Relaxed structures from a DFT study of an O vacancy near the interface of HfO2/SiO2 on Si(001)

They can include metastable forms and reference structures, such as a clean host or a free molecule. Learned potentials proposed many of the starting structures, and made any amorphous part.

A reaction's end (H5Hf33O129Si122, charge +1), relaxed in r2SCAN:
289
Lattice="10.8885 0 0 0 10.8885 0 1.0762 -0.3654 37.9438" pbc="T T T"
O 2.858 2.742 0.096
O 8.327 8.116 0.14
Si 9.456 9.286 0.245
Si 4.039 3.866 0.256
Si 1.606 1.743 0.417
Si 2.012 7.08 0.376
Si 4.116 9.409 0.407
Si 7.202 6.983 0.459
Si 7.517 1.809 0.577
Si 9.188 3.587 0.596
Si 0.243 8.173 1.53
Si 2.84 0.067 1.61
Si 5.676 2.799 1.639
Si 8.491 0.028 1.713
Si 3.039 5.478 1.698
Si 5.646 8.207 1.723
Si 0.113 2.78 1.843
Si 8.312 5.403 1.77
Si 4.28 1.397 2.971
Si 9.787 6.811 2.981
Si 1.537 9.549 2.99
Si 7.041 9.581 3.04
Si 6.935 4.122 3.141
Si 1.573 4.175 3.058
Si 4.356 6.815 3.112
Si 9.798 1.307 3.185
Si 5.639 0.041 4.376
Si 8.357 2.721 4.425
Si 2.937 2.757 4.371
Si 0.222 5.507 4.426
Si 2.923 8.201 4.371
Si 8.413 8.179 4.364
Si 0.269 -0.036 4.489
Si 5.656 5.481 4.524
Si 1.617 1.388 5.785
Si 6.993 1.379 5.773
Si 4.262 4.097 5.797
Si 9.742 4.105 5.763
Si 7.067 6.848 5.8
Si 1.579 6.861 5.772
Si 9.746 9.512 5.791
Si 4.293 9.555 5.755
Si 8.373 0.014 7.108
Si 0.221 2.744 7.126
Si 5.645 2.74 7.134
Si 2.922 5.49 7.129
Si 5.671 8.205 7.133
Si 2.962 0.03 7.156
Si 8.404 5.461 7.159
Si 0.219 8.174 7.159
Si 4.327 1.385 8.524
Si 9.727 1.376 8.477
Si 1.574 4.13 8.483
Si 7.006 4.094 8.495
Si 4.303 6.827 8.496
Si 9.758 6.819 8.533
Si 1.583 9.542 8.502
Si 7.04 9.561 8.497
Si 11.068 -0.008 9.833
Si 2.965 2.797 9.828
Si 5.706 0.027 9.874
Si 8.35 2.718 9.852
Si 5.659 5.46 9.864
Si 11.116 5.457 9.882
Si 2.964 8.199 9.87
Si 8.38 8.192 9.871
Si 1.576 1.396 11.074
Si 9.692 4.101 11.185
Si 1.597 6.835 11.227
Si 7.004 6.836 11.222
Si 4.375 9.544 11.226
Si 7.035 1.362 11.294
Si 4.322 4.115 11.27
Si 9.716 9.546 11.271
Si 2.991 0.118 12.413
Si 11.057 2.666 12.422
Si 2.977 5.524 12.613
Si 8.366 5.491 12.569
Si 11.118 8.186 12.591
Si 8.337 -0.04 12.709
Si 5.68 2.738 12.654
Si 5.704 8.173 12.666
Si 1.511 4.062 13.694
Si 1.697 9.618 13.735
Si 9.797 1.329 13.928
Si 4.288 1.347 13.969
Si 7.038 4.135 13.99
Si 9.746 6.831 13.965
Si 4.284 6.885 14.087
Si 7.026 9.482 14.195
Si 2.598 2.563 15.066
Si 10.933 5.181 15.1
Si 0.581 0.191 15.152
Si 8.723 2.98 15.165
Si 3.312 8.767 15.195
Si 5.107 10.412 15.252
Si 5.893 5.715 15.35
Si 8.257 7.831 15.526
O 1.572 1.408 15.619
O 9.829 4.086 15.691
O 7.06 6.76 15.816
H 0.798 5.779 16.228
O 2.925 3.491 16.373
O 8.095 2.224 16.472
O 11.212 10.221 16.541
H 5.36 -0.069 16.666
O 2.519 8.621 16.66
O 5.261 5.224 16.775
O 8.923 8.019 17.04
Si 1.307 9.325 17.486
Si 2.536 3.422 17.938
Si 7.882 2.616 18.019
O 6.411 3.296 18.145
Si 5.331 4.498 18.201
O 11.287 8.2 18.205
O 1.048 4.011 18.257
O 10.044 5.893 18.258
Si 9.84 7.491 18.277
O 2.626 1.87 18.353
O 9.187 3.458 18.482
O 3.804 4.156 18.667
O 1.973 10.225 18.657
Si 10.453 4.426 18.834
O 7.764 1.276 18.892
Si 2.057 0.779 19.366
O 5.936 5.441 19.386
O 9.162 7.873 19.739
O 11.441 1.298 19.788
O 6.804 9.987 19.986
Si 7.683 0.451 20.254
O 10.541 4.44 20.443
O 9.236 0.102 20.669
O 3.014 0.703 20.675
Si 6.316 5.066 20.916
Si 10.573 0.906 21.086
O 7.722 4.37 21.248
Hf 6.051 8.684 21.219
Si 9.24 7.916 21.348
O 7.056 1.268 21.513
O 5.176 4.042 21.535
O 6.312 6.561 21.585
O 3.249 5.756 21.797
O 0.764 0.117 22.041
O 4.194 8.257 21.973
O 10.161 2.146 22.072
Hf 9.537 4.185 22.081
O 9.28 6.451 22.072
O 7.824 8.443 22.082
O 10.223 8.907 22.069
O 2.652 3.2 22.242
O 1.631 7.799 22.199
Si 3.802 4.325 22.296
Si 3.057 7.209 22.443
Hf 2.681 1.079 22.566
O 5.708 10.091 22.593
O 11.139 4.781 23.303
Hf 0.808 9.297 23.253
Hf 6.482 0.917 23.356
Hf 7.595 6.672 23.38
O 2.775 10.145 23.561
O 4.445 1.578 23.684
O 1.281 1.85 23.822
O 8.507 2.669 23.772
O 6.384 5.039 23.818
O 3.818 4.461 23.971
H 8.533 10.08 23.954
O 8.797 5.127 24.127
O 3.389 7.198 24.117
Hf 4.551 9.174 24.104
O 8.249 0.09 24.184
O 5.929 7.638 24.201
Hf 10.169 1.567 24.294
Hf 1.708 3.81 24.259
O 10.742 10.519 24.724
Hf 10.463 6.131 24.826
O 8.781 7.586 24.812
O 11.547 7.868 24.762
Hf 5.016 5.947 25.033
Hf 7.484 3.827 25.055
O 5.805 10.41 25.062
O 6.565 1.931 25.221
O 10.875 3.073 25.505
O 1.41 5.521 25.526
Hf 4.525 2.419 25.592
O 2.645 3.013 25.928
O 3.638 9.036 26.025
O 5.512 4.097 26.073
Hf 2.211 7.393 26.087
O 6.736 6.233 26.316
Hf 7.271 -0.114 26.377
O 9.264 1.093 26.581
O 3.796 6.141 26.586
O 9.875 6.051 26.74
Hf 10.372 10.188 26.738
O 1.313 0.789 26.84
Hf 8.275 7.684 26.768
O 1.297 9.134 26.95
O 7.959 3.8 26.988
O 4.333 1.151 27.14
Hf 2.882 10.526 27.183
Hf 1.041 2.746 27.278
O 6.746 9.034 27.453
O 9.919 8.352 27.741
O 7.033 1.118 27.99
Hf 6.503 4.988 27.968
Hf 8.73 2.314 28.231
O 10.292 3.678 28.18
O 2.039 7.059 28.166
O 2.21 3.969 28.357
O 4.856 3.844 28.606
Hf 3.432 5.622 28.6
O 8.025 6.218 28.618
Hf 9.869 5.602 28.76
O 5.271 6.577 28.835
O 10.576 10.498 28.799
Hf 11.599 8.528 28.956
O 2.619 9.832 29.032
Hf 5.503 1.931 29.114
O 0.98 1.919 29.337
O 7.279 3.372 29.345
Hf 5.851 8.539 29.267
O 5.335 10.595 29.51
O 3.676 1.554 29.866
O 10.888 6.889 29.908
O 9.203 1.799 30.152
Hf 2.377 3.062 30.21
O 7.419 8.381 30.307
O 2.894 5.183 30.439
Hf 10.861 0.52 30.554
Hf 3.65 10.441 30.61
O 9.544 4.549 30.728
O 4.503 8.591 30.857
O 11.572 9.322 30.854
O 5.823 2.446 31.178
Hf 7.898 3.176 31.344
O 1.901 0.795 31.592
O 1.062 3.655 31.68
Si 7.692 8.407 31.904
Si 10.569 4.45 31.973
O 7.037 4.868 32.013
O 3.509 3.384 32.055
O 2.381 7.217 32.221
O 9.126 7.774 32.166
Hf 11.104 7.858 32.167
O 9.862 0.136 32.26
O 7.457 9.925 32.38
Si 4.82 2.554 32.471
Hf 2.517 5.187 32.505
O 7.772 1.683 32.604
O 11.216 5.803 32.557
O 6.472 7.543 32.642
O 3.149 9.8 32.702
O 4.208 1.053 32.755
Si 8.405 0.243 32.941
O 4.706 5.913 32.925
Hf 4.06 7.937 32.914
Si 2.676 0.437 32.996
Si 6.367 5.9 33.035
O 9.753 3.561 33.077
O 5.436 3.237 33.809
O 11.135 8.753 33.899
O 1.891 0.765 34.321
O 2.407 5.223 34.445
O 7.197 5.832 34.435
O 8.29 0.088 34.56
Si 9.969 3.438 34.748
O 3.43 7.624 34.77
O 11.497 2.879 35.066
O 9.241 7.477 35.201
O 3.475 2.514 35.28
O 8.754 2.534 35.268
O 9.638 4.931 35.255
Si 5.105 2.767 35.362
Si 8.472 6.068 35.443
Si 2.44 6.497 35.446
Si 10.721 8.173 35.355
O 6.187 1.54 35.517
Si 1.941 1.949 35.451
Si 7.806 1.244 35.583
O 11.822 7.04 35.685
O 5.431 3.8 36.577
O 10.779 9.258 36.582
O 1.861 1.263 36.907
O 2.856 5.934 36.903
O 7.842 6.013 36.934
O 8.157 0.784 37.073
H 5.838 9.616 37.138
H 10.736 3.63 37.199
O 4.105 7.913 37.864

A reaction's end (H5Hf33O129Si122, charge +1), relaxed in HSE06:
289
Lattice="10.8885 0 0 0 10.8885 0 1.0762 -0.3654 37.9438" pbc="T T T"
O 2.855 2.721 0.115
O 8.325 8.101 0.168
Si 4.033 3.844 0.265
Si 9.453 9.268 0.271
Si 1.607 1.721 0.429
Si 2.009 7.072 0.379
Si 4.111 9.399 0.426
Si 7.198 6.972 0.474
Si 7.508 1.794 0.597
Si 9.176 3.566 0.622
Si 0.24 8.154 1.544
Si 2.836 0.054 1.628
Si 8.481 0.011 1.726
Si 5.666 2.784 1.653
Si 3.031 5.461 1.698
Si 5.639 8.192 1.735
Si 8.303 5.389 1.784
Si 0.109 2.76 1.85
Si 4.273 1.384 2.983
Si 9.782 6.795 2.989
Si 1.53 9.533 3
Si 7.033 9.565 3.05
Si 6.925 4.109 3.149
Si 1.566 4.16 3.059
Si 4.347 6.796 3.115
Si 9.791 1.29 3.191
Si 5.631 0.027 4.38
Si 2.928 2.745 4.374
Si 8.35 2.707 4.423
Si 0.216 5.49 4.427
Si 2.917 8.185 4.372
Si 8.406 8.163 4.367
Si 5.646 5.466 4.529
Si 0.261 10.836 4.494
Si 1.609 1.375 5.784
Si 6.986 1.365 5.77
Si 4.253 4.083 5.798
Si 9.734 4.09 5.76
Si 1.571 6.846 5.769
Si 7.059 6.834 5.799
Si 4.285 9.54 5.753
Si 9.738 9.497 5.791
Si 2.955 0.017 7.149
Si 8.366 0.001 7.102
Si 0.213 2.73 7.12
Si 5.637 2.727 7.128
Si 2.913 5.478 7.124
Si 5.663 8.191 7.127
Si 8.396 5.446 7.152
Si 0.211 8.159 7.154
Si 4.319 1.373 8.516
Si 9.718 1.362 8.466
Si 1.564 4.117 8.473
Si 6.998 4.081 8.484
Si 4.295 6.815 8.485
Si 9.75 6.805 8.523
Si 1.576 9.529 8.49
Si 7.031 9.549 8.488
Si 11.06 -0.021 9.816
Si 8.342 2.705 9.838
Si 2.955 2.786 9.814
Si 5.65 5.447 9.847
Si 5.699 0.016 9.861
Si 11.107 5.443 9.869
Si 2.957 8.188 9.855
Si 8.372 8.18 9.856
Si 1.567 1.383 11.055
Si 9.683 4.088 11.168
Si 1.59 6.824 11.207
Si 6.993 6.824 11.2
Si 4.367 9.534 11.209
Si 7.027 1.351 11.278
Si 4.313 4.105 11.251
Si 9.708 9.535 11.25
Si 2.982 0.107 12.391
Si 11.048 2.652 12.402
Si 8.353 5.479 12.542
Si 5.669 2.728 12.632
Si 2.971 5.516 12.59
Si 5.696 8.163 12.642
Si 11.111 8.176 12.565
Si 8.331 -0.051 12.686
Si 1.508 4.051 13.665
Si 1.687 9.609 13.711
Si 4.278 1.336 13.941
Si 9.786 1.318 13.906
Si 9.736 6.818 13.927
Si 7.023 4.13 13.963
Si 4.275 6.883 14.061
Si 7.022 9.467 14.164
Si 2.591 2.553 15.041
Si 0.574 0.184 15.126
Si 8.707 2.973 15.133
Si 10.922 5.168 15.058
Si 3.307 8.765 15.168
Si 5.105 10.401 15.214
Si 5.884 5.716 15.325
Si 8.255 7.818 15.49
O 1.563 1.401 15.58
O 9.815 4.078 15.637
O 7.056 6.756 15.777
H 0.781 5.762 16.191
O 8.08 2.235 16.447
O 2.911 3.473 16.352
O 11.217 10.222 16.517
H 5.362 -0.084 16.627
O 2.526 8.637 16.638
O 5.252 5.243 16.753
O 8.934 7.997 16.995
Si 1.309 9.331 17.466
Si 2.538 3.413 17.919
Si 7.881 2.635 17.992
O 6.431 3.349 18.124
Si 5.327 4.524 18.182
O 10.07 5.886 18.232
Si 9.848 7.48 18.239
O 11.287 8.202 18.171
O 2.635 1.867 18.346
O 1.057 4.006 18.254
O 9.201 3.456 18.443
O 3.806 4.154 18.633
O 1.964 10.23 18.643
Si 10.46 4.421 18.819
O 7.737 1.303 18.869
Si 2.059 0.781 19.359
O 5.896 5.473 19.377
O 9.154 7.85 19.692
O 0.562 1.312 19.775
O 6.784 10.017 19.964
Si 7.683 0.467 20.225
O 10.514 4.431 20.427
O 9.243 0.104 20.593
O 3.001 0.706 20.674
Si 6.283 5.111 20.906
Si 10.561 0.909 21.05
O 7.691 4.421 21.224
Hf 6.045 8.73 21.217
Si 9.238 7.912 21.297
O 7.104 1.272 21.504
O 5.16 4.077 21.537
O 6.277 6.601 21.579
O 3.253 5.787 21.832
O 0.735 0.132 22.028
O 10.11 2.136 22.042
O 4.19 8.299 21.987
O 7.831 8.446 22.025
O 10.253 8.887 21.983
Hf 9.491 4.213 22.063
O 9.264 6.46 22.053
O 1.632 7.813 22.224
O 2.643 3.233 22.251
Si 3.798 4.349 22.314
Si 3.061 7.245 22.456
Hf 2.678 1.097 22.567
O 5.742 10.108 22.622
Hf 0.77 9.319 23.228
O 11.093 4.79 23.307
Hf 6.589 0.934 23.372
Hf 7.587 6.734 23.365
O 2.751 10.156 23.554
O 4.423 1.596 23.687
O 8.473 2.783 23.711
O 1.248 1.865 23.773
O 6.371 5.103 23.81
O 3.814 4.467 23.989
O 8.775 5.191 24.13
O 3.393 7.238 24.128
Hf 4.546 9.228 24.096
Hf 10.082 1.561 24.192
Hf 1.664 3.803 24.234
O 5.926 7.688 24.216
O 8.21 0.289 24.342
O 10.761 10.564 24.719
Hf 10.461 6.159 24.817
O 8.777 7.588 24.837
O 11.534 7.902 24.771
Hf 7.466 3.898 25.05
Hf 5.009 5.989 25.025
O 5.748 10.498 25.101
O 6.523 2.029 25.226
Hf 4.494 2.478 25.546
O 10.833 3.018 25.483
O 1.392 5.542 25.506
O 2.595 3.026 25.908
O 3.665 9.061 26.044
O 5.493 4.159 26.078
Hf 2.213 7.413 26.072
H 8.725 9.601 26.093
Hf 7.292 0.007 26.248
O 6.748 6.247 26.311
O 3.787 6.172 26.58
O 9.299 1.054 26.73
Hf 10.513 10.247 26.723
O 9.88 6.081 26.763
Hf 8.29 7.624 26.781
O 1.345 0.768 26.871
O 7.948 3.836 26.99
O 1.359 9.156 26.967
O 4.304 1.232 27.132
Hf 2.952 10.536 27.228
Hf 1.017 2.737 27.251
O 6.874 9.069 27.434
O 9.928 8.451 27.682
O 6.984 1.198 27.901
Hf 6.48 4.997 27.96
O 2.018 7.059 28.146
Hf 8.705 2.337 28.243
O 10.282 3.674 28.169
O 2.184 3.975 28.34
O 4.835 3.871 28.606
Hf 3.408 5.633 28.58
O 8.017 6.251 28.588
Hf 9.849 5.574 28.772
O 5.257 6.612 28.809
O 10.653 10.483 28.82
Hf 11.598 8.535 28.96
Hf 5.472 1.952 29.066
O 2.634 9.809 29.062
Hf 5.886 8.566 29.228
O 0.965 1.935 29.348
O 7.253 3.4 29.349
O 5.304 10.593 29.409
O 3.666 1.554 29.858
O 10.854 6.887 29.858
O 9.173 1.784 30.142
Hf 2.371 3.075 30.191
O 7.423 8.403 30.311
O 2.881 5.189 30.422
Hf 10.868 0.518 30.56
Hf 3.675 10.447 30.616
O 9.546 4.528 30.745
O 4.572 8.631 30.867
O 11.562 9.3 30.867
O 5.82 2.427 31.168
Hf 7.88 3.163 31.344
O 1.897 0.768 31.593
O 1.075 3.66 31.679
Si 7.7 8.415 31.904
O 3.521 3.394 32.029
Si 10.58 4.443 31.984
O 7.048 4.858 32.033
O 2.405 7.223 32.218
O 9.134 7.788 32.161
Hf 11.108 7.867 32.198
O 9.857 0.135 32.258
O 7.457 9.927 32.393
Si 4.815 2.548 32.457
Hf 2.533 5.194 32.494
O 11.229 5.808 32.533
O 7.779 1.683 32.611
O 6.494 7.538 32.644
O 4.195 1.051 32.73
O 3.164 9.795 32.703
Si 8.408 0.243 32.948
O 4.729 5.92 32.926
Hf 4.086 7.939 32.911
Si 2.674 0.424 32.995
Si 6.387 5.901 33.045
O 9.791 3.562 33.104
O 5.419 3.214 33.806
O 11.128 8.76 33.923
O 1.896 0.76 34.318
O 2.421 5.24 34.432
O 7.214 5.836 34.445
O 8.299 0.085 34.566
Si 9.99 3.429 34.771
O 3.46 7.628 34.766
O 11.514 2.868 35.097
O 9.262 7.458 35.221
O 3.483 2.486 35.291
O 8.779 2.517 35.276
O 9.641 4.916 35.282
Si 5.108 2.746 35.364
Si 2.466 6.505 35.44
Si 10.732 8.168 35.378
O 6.204 1.534 35.511
Si 1.95 1.926 35.465
Si 8.482 6.058 35.462
Si 7.82 1.239 35.591
O 11.852 7.052 35.682
O 5.427 3.769 36.586
O 10.781 9.24 36.61
O 1.876 1.231 36.914
O 2.871 5.941 36.897
O 7.843 6.01 36.945
O 8.156 0.787 37.084
H 10.71 3.601 37.219
H 5.83 9.607 37.157
O 4.095 7.912 37.887

A reaction's end (H5Hf33O129Si122, charge +1), relaxed in HSE06:
289
Lattice="10.8885 0 0 0 10.8885 0 1.0762 -0.3654 37.9438" pbc="T T T"
O 2.86 2.726 0.129
O 8.33 8.106 0.176
Si 4.037 3.849 0.279
Si 9.457 9.273 0.272
Si 1.61 1.727 0.437
Si 2.012 7.076 0.39
Si 4.114 9.403 0.435
Si 7.202 6.978 0.48
Si 7.513 1.799 0.602
Si 9.18 3.571 0.631
Si 2.838 0.058 1.636
Si 0.243 8.16 1.551
Si 8.486 0.015 1.73
Si 5.671 2.786 1.663
Si 3.034 5.466 1.709
Si 5.643 8.197 1.743
Si 8.306 5.394 1.792
Si 0.112 2.764 1.86
Si 4.277 1.386 2.992
Si 9.785 6.799 2.996
Si 1.534 9.537 3.008
Si 1.569 4.164 3.069
Si 4.352 6.801 3.124
Si 7.038 9.569 3.057
Si 9.794 1.293 3.198
Si 6.929 4.112 3.158
Si 5.636 0.029 4.388
Si 2.932 2.748 4.382
Si 8.355 2.71 4.431
Si 0.219 5.494 4.436
Si 2.921 8.189 4.38
Si 8.411 8.167 4.375
Si 5.65 5.469 4.537
Si 0.264 10.84 4.502
Si 1.613 1.377 5.792
Si 6.99 1.367 5.779
Si 4.257 4.085 5.806
Si 9.739 4.093 5.768
Si 1.575 6.849 5.777
Si 7.064 6.837 5.807
Si 4.29 9.543 5.761
Si 9.742 9.499 5.799
Si 8.37 0.002 7.11
Si 0.217 2.732 7.128
Si 5.642 2.729 7.136
Si 2.917 5.48 7.133
Si 5.667 8.193 7.136
Si 2.959 0.018 7.158
Si 8.4 5.448 7.16
Si 0.216 8.161 7.162
Si 4.324 1.374 8.523
Si 9.723 1.364 8.476
Si 1.569 4.119 8.482
Si 7.002 4.082 8.493
Si 4.3 6.816 8.494
Si 9.755 6.807 8.531
Si 1.58 9.53 8.499
Si 7.036 9.55 8.496
Si 11.064 -0.02 9.825
Si 8.346 2.706 9.848
Si 2.961 2.787 9.822
Si 5.703 0.016 9.869
Si 5.655 5.448 9.856
Si 11.112 5.444 9.878
Si 2.961 8.189 9.865
Si 8.377 8.18 9.865
Si 1.572 1.384 11.062
Si 9.688 4.09 11.177
Si 1.594 6.824 11.217
Si 6.999 6.823 11.21
Si 4.373 9.533 11.217
Si 7.031 1.351 11.287
Si 4.318 4.105 11.26
Si 9.712 9.535 11.259
Si 2.988 0.108 12.397
Si 11.053 2.653 12.408
Si 5.674 2.728 12.642
Si 2.975 5.515 12.599
Si 8.359 5.479 12.555
Si 11.113 8.174 12.575
Si 8.335 -0.053 12.694
Si 5.702 8.162 12.652
Si 1.511 4.051 13.674
Si 1.694 9.607 13.715
Si 4.282 1.336 13.95
Si 9.793 1.316 13.91
Si 9.739 6.82 13.943
Si 7.031 4.125 13.975
Si 4.282 6.877 14.07
Si 7.025 9.466 14.175
Si 2.593 2.552 15.048
Si 0.58 0.18 15.128
Si 8.716 2.966 15.145
Si 10.925 5.167 15.07
Si 3.313 8.76 15.171
Si 5.107 10.4 15.221
Si 5.891 5.71 15.335
Si 8.255 7.819 15.507
O 1.566 1.398 15.587
O 9.822 4.074 15.65
O 7.057 6.754 15.792
H 0.783 5.76 16.203
O 2.911 3.473 16.359
O 8.1 2.218 16.46
O 11.219 10.215 16.516
H 5.361 -0.087 16.635
O 2.527 8.625 16.638
O 5.264 5.224 16.762
O 8.925 8.005 17.018
Si 1.312 9.323 17.462
Si 2.532 3.416 17.924
Si 7.888 2.619 18.003
O 6.422 3.304 18.123
Si 5.334 4.496 18.185
O 10.055 5.894 18.249
O 11.29 8.197 18.174
O 2.611 1.869 18.35
O 1.053 4.016 18.254
Si 9.846 7.489 18.257
O 9.193 3.462 18.456
O 3.809 4.143 18.641
O 1.971 10.222 18.636
Si 10.456 4.427 18.825
O 7.761 1.293 18.892
Si 2.045 0.771 19.355
O 5.929 5.431 19.379
O 9.172 7.876 19.718
O 11.43 1.276 19.779
O 6.79 10 19.975
Si 7.67 0.46 20.248
O 10.527 4.435 20.431
O 9.221 0.112 20.666
O 2.995 0.699 20.665
Si 6.308 5.071 20.911
Si 10.561 0.906 21.079
Hf 6.04 8.686 21.199
O 7.71 4.382 21.258
Si 9.239 7.917 21.325
O 7.042 1.263 21.512
O 5.168 4.055 21.535
O 6.301 6.57 21.568
O 3.236 5.759 21.806
O 0.747 0.125 22.045
O 4.19 8.254 21.966
O 7.819 8.442 22.049
O 10.225 8.901 22.05
O 10.157 2.149 22.061
Hf 9.531 4.194 22.078
O 9.271 6.456 22.055
O 2.655 3.206 22.247
O 1.629 7.802 22.203
Si 3.798 4.332 22.3
Si 3.053 7.213 22.442
Hf 2.669 1.082 22.555
O 5.694 10.083 22.582
Hf 0.798 9.3 23.245
Hf 6.459 0.903 23.35
O 11.124 4.782 23.311
Hf 7.59 6.688 23.364
O 2.765 10.145 23.541
O 4.429 1.567 23.684
O 1.283 1.864 23.814
O 8.548 2.711 23.782
O 6.384 5.058 23.818
O 3.819 4.465 23.971
H 8.541 10.117 23.977
O 8.788 5.154 24.12
O 3.389 7.208 24.114
Hf 4.543 9.177 24.096
O 8.245 0.123 24.191
O 5.922 7.643 24.194
Hf 10.179 1.58 24.28
Hf 1.703 3.821 24.263
O 10.737 10.529 24.72
Hf 10.456 6.144 24.826
O 8.775 7.59 24.808
O 11.543 7.878 24.761
Hf 7.485 3.846 25.048
Hf 5.017 5.955 25.033
O 5.812 10.413 25.048
O 6.554 1.959 25.179
O 10.89 3.07 25.51
O 1.404 5.537 25.517
Hf 4.521 2.429 25.584
O 2.643 3.023 25.925
O 3.625 9.055 26.011
O 5.51 4.109 26.07
Hf 2.21 7.404 26.083
O 6.73 6.245 26.318
Hf 7.269 -0.109 26.377
O 9.256 1.091 26.601
O 3.793 6.158 26.584
O 9.87 6.066 26.743
Hf 10.373 10.197 26.737
O 1.311 0.796 26.849
Hf 8.275 7.693 26.766
O 7.948 3.808 26.987
O 1.299 9.143 26.954
O 4.323 1.159 27.124
Hf 2.877 10.533 27.187
Hf 1.045 2.752 27.282
O 6.75 9.045 27.463
O 9.92 8.37 27.729
O 7.018 1.14 27.979
Hf 6.5 4.999 27.963
Hf 8.72 2.323 28.229
O 10.289 3.681 28.177
O 2.04 7.068 28.159
O 2.211 3.975 28.363
O 4.861 3.855 28.609
Hf 3.428 5.633 28.596
O 8.021 6.227 28.613
Hf 9.862 5.602 28.758
O 5.264 6.593 28.836
O 10.591 10.495 28.8
Hf 11.596 8.534 28.954
O 2.63 9.835 29.036
Hf 5.503 1.942 29.122
Hf 5.856 8.551 29.279
O 0.984 1.931 29.351
O 7.277 3.381 29.351
O 5.33 -0.284 29.507
O 3.679 1.566 29.873
O 10.882 6.89 29.886
O 9.197 1.795 30.141
Hf 2.382 3.077 30.216
O 7.419 8.396 30.324
O 2.897 5.19 30.438
Hf 10.862 0.524 30.551
Hf 3.652 10.453 30.616
O 9.556 4.541 30.75
O 4.519 8.614 30.873
O 11.57 9.32 30.854
O 5.83 2.45 31.191
Hf 7.902 3.184 31.346
O 1.905 0.789 31.6
O 1.081 3.672 31.692
Si 7.706 8.422 31.914
Si 10.585 4.457 31.991
O 7.051 4.871 32.038
O 3.525 3.403 32.053
O 2.4 7.233 32.235
O 9.14 7.794 32.168
Hf 11.114 7.875 32.187
O 9.87 0.144 32.26
O 7.47 9.937 32.395
Si 4.823 2.563 32.48
Hf 2.533 5.205 32.507
O 11.233 5.819 32.548
O 7.797 1.696 32.606
O 6.495 7.553 32.657
O 3.164 9.812 32.712
O 4.203 1.067 32.755
Si 8.42 0.255 32.948
O 4.73 5.934 32.937
Hf 4.079 7.951 32.929
Si 2.68 0.444 33.004
O 9.794 3.575 33.111
Si 6.388 5.913 33.051
O 5.429 3.232 33.825
O 11.133 8.758 33.922
O 1.897 0.776 34.326
O 2.425 5.244 34.446
O 7.214 5.845 34.452
O 8.306 0.1 34.566
Si 9.993 3.442 34.777
O 3.453 7.636 34.782
O 11.517 2.882 35.107
O 9.26 7.47 35.227
O 3.489 2.498 35.306
O 8.783 2.53 35.284
O 9.643 4.927 35.29
Si 5.114 2.757 35.379
Si 10.734 8.173 35.378
O 6.209 1.544 35.522
Si 1.954 1.941 35.474
Si 8.482 6.068 35.467
Si 2.462 6.51 35.453
Si 7.826 1.25 35.595
O 11.847 7.053 35.693
O 5.433 3.778 36.603
O 10.784 9.245 36.612
O 1.879 1.242 36.923
O 2.868 5.945 36.91
O 7.845 6.018 36.952
O 8.164 0.794 37.088
H 10.716 3.608 37.229
H 5.833 9.612 37.166
O 4.1 7.914 37.897
